Relaxed structures: F-43m ScAuSn(100) on Fm-3m PbTe(100)

2 cells of ScAuSn(100) on 2 of PbTe(100), with [001] along [001]; the film is strained by +0.9% and +0.9% in the plane and −0.8% along its normal. The learned potential PET-MAD placed the film on the substrate, for up to three pairs of terminations. DFT then relaxed up to 6 Å on each side of the interface, with the rest of the substrate held and the rest of the film rigid, and the same atoms of each slab alone.

The interface (14 Au, 14 Pb, 14 Sc, 14 Sn and 14 Te atoms), relaxed in r2SCAN+rVV10:
70
Lattice="4.6017 4.6017 0 -4.6017 4.6017 0 0 0 56" pbc="T T F"
Te 2.296 2.303 6.524
Te 2.296 6.905 6.524
Pb -0.006 0.011 6.674
Pb -0.006 4.613 6.674
Pb -2.298 2.302 9.646
Pb -2.298 6.903 9.646
Te 0 4.597 9.746
Te 0 9.199 9.746
Pb 0 0 13.039
Te -2.301 2.301 13.039
Te 2.301 2.301 13.039
Pb 0 4.602 13.039
Te 0 0 16.293
Pb -2.301 2.301 16.293
Pb 2.301 2.301 16.293
Te 0 4.602 16.293
Pb 0 0 19.547
Te -2.301 2.301 19.547
Te 2.301 2.301 19.547
Pb 0 4.602 19.547
Pb -2.288 2.328 22.712
Pb -2.287 6.872 22.712
Te 0.001 0.002 22.751
Te 0.013 4.603 22.751
Te -2.312 2.36 26.142
Te -2.311 6.845 26.141
Pb 0.199 4.601 26.16
Pb 4.383 4.601 26.159
Au -2.313 4.605 28.048
Sc 2.288 2.494 29.182
Sc 2.288 6.714 29.183
Sn 0.129 4.604 29.295
Sn 4.446 4.604 29.294
Au -0.014 2.303 30.857
Au -0.014 6.905 30.857
Sn 2.287 2.301 32.432
Sc -0.011 4.604 32.446
Sc 4.584 4.604 32.446
Sn 2.287 6.907 32.432
Au -2.315 4.604 34.03
Au 2.286 4.604 34.03
Sc 2.286 2.303 35.63
Sn -0.015 4.604 35.63
Sn 4.587 4.604 35.63
Sc 2.286 6.905 35.63
Au -0.014 2.303 37.23
Au -0.015 6.905 37.23
Sn 2.286 2.303 38.83
Sc -0.015 4.604 38.83
Sc 4.587 4.604 38.83
Sn 2.286 6.905 38.83
Au -2.315 4.604 40.429
Au 2.286 4.604 40.429
Sc 2.286 2.303 42.029
Sn -0.015 4.604 42.029
Sn 4.587 4.604 42.029
Sc 2.286 6.905 42.029
Au -0.014 2.303 43.629
Au -0.015 6.905 43.629
Sn 2.283 2.305 45.199
Sc -0.016 4.602 45.228
Sc 4.587 4.607 45.229
Sn 2.289 6.906 45.199
Au -2.317 4.607 46.801
Au 2.285 4.606 46.801
Sc -2.133 2.306 48.312
Sc 2.099 2.308 48.314
Sn -0.016 0.189 48.549
Sn -0.017 4.415 48.544
Au -0.014 6.9 49.491

The strained slab of F-43m ScAuSn(100) alone (14 Au, 14 Sc and 14 Sn atoms), relaxed in r2SCAN+rVV10:
42
Lattice="4.6017 4.6017 0 -4.6017 4.6017 0 0 0 34.56" pbc="T T F"
Au -2.321 4.605 6.62
Sn 0.148 4.605 7.599
Sn 4.413 4.604 7.6
Sc 2.281 2.518 7.769
Sc 2.281 6.691 7.769
Au -0.02 2.304 9.325
Au -0.02 6.905 9.325
Sn 2.28 2.303 10.907
Sc -0.019 4.605 10.879
Sc 4.579 4.605 10.879
Sn 2.28 6.906 10.906
Au -2.322 4.605 12.484
Au 2.28 4.605 12.484
Sc 2.28 2.304 14.084
Sn -0.021 4.605 14.084
Sn 4.581 4.605 14.084
Sc 2.28 6.906 14.084
Au -0.021 2.304 15.684
Au -0.021 6.906 15.684
Sn 2.28 2.304 17.284
Sc -0.021 4.605 17.284
Sc 4.581 4.605 17.284
Sn 2.28 6.906 17.284
Au -2.322 4.605 18.883
Au 2.28 4.605 18.883
Sc 2.28 2.304 20.483
Sn -0.021 4.605 20.483
Sn 4.581 4.605 20.483
Sc 2.28 6.906 20.483
Au -0.021 2.304 22.083
Au -0.021 6.906 22.083
Sn 2.276 2.306 23.653
Sc -0.022 4.603 23.682
Sc 4.581 4.608 23.683
Sn 2.283 6.907 23.653
Au -2.324 4.608 25.255
Au 2.279 4.607 25.255
Sc -2.139 2.307 26.766
Sc 2.092 2.309 26.768
Sn -0.022 0.19 27.003
Sn -0.023 4.416 26.998
Au -0.021 6.901 27.945
